Relaxed crystal structures

Cd4TeS3 (Pmn21), relaxed in r2SCAN+rVV10:
{"group": "Pmn2_1", "cell": {"a": 8.502, "b": 7.363, "c": 6.941}, "sites": [["Cd", "2a", 0, 0.1568, 0], ["Cd", "2a", 0, 0.8033, 0.4589], ["Cd", "4b", 0.2347, 0.6554, 0.9561], ["Te", "2a", 0, 0.162, 0.5941], ["S", "2a", 0, 0.8225, 0.0933], ["S", "4b", 0.2474, 0.3352, 0.0911]]}

Cu4TeSe3 (Pmn21), relaxed in r2SCAN+rVV10:
{"group": "Pmn2_1", "cell": {"a": 7.644, "b": 6.532, "c": 6.683}, "sites": [["Cu", "2a", 0, 0.1657, 0], ["Cu", "2a", 0, 0.8097, 0.4768], ["Cu", "4b", 0.2356, 0.6562, 0.9772], ["Te", "2a", 0, 0.1646, 0.6252], ["Se", "2a", 0, 0.8294, 0.1277], ["Se", "4b", 0.2497, 0.3309, 0.1272]]}

Zn4TeS3 (Pmn21), relaxed in r2SCAN+rVV10:
{"group": "Pmn2_1", "cell": {"a": 7.826, "b": 6.774, "c": 6.434}, "sites": [["Zn", "2a", 0, 0.1571, 0], ["Zn", "2a", 0, 0.8012, 0.4567], ["Zn", "4b", 0.2325, 0.6537, 0.9555], ["Te", "2a", 0, 0.1625, 0.5946], ["S", "2a", 0, 0.8218, 0.094], ["S", "4b", 0.2479, 0.3356, 0.0928]]}
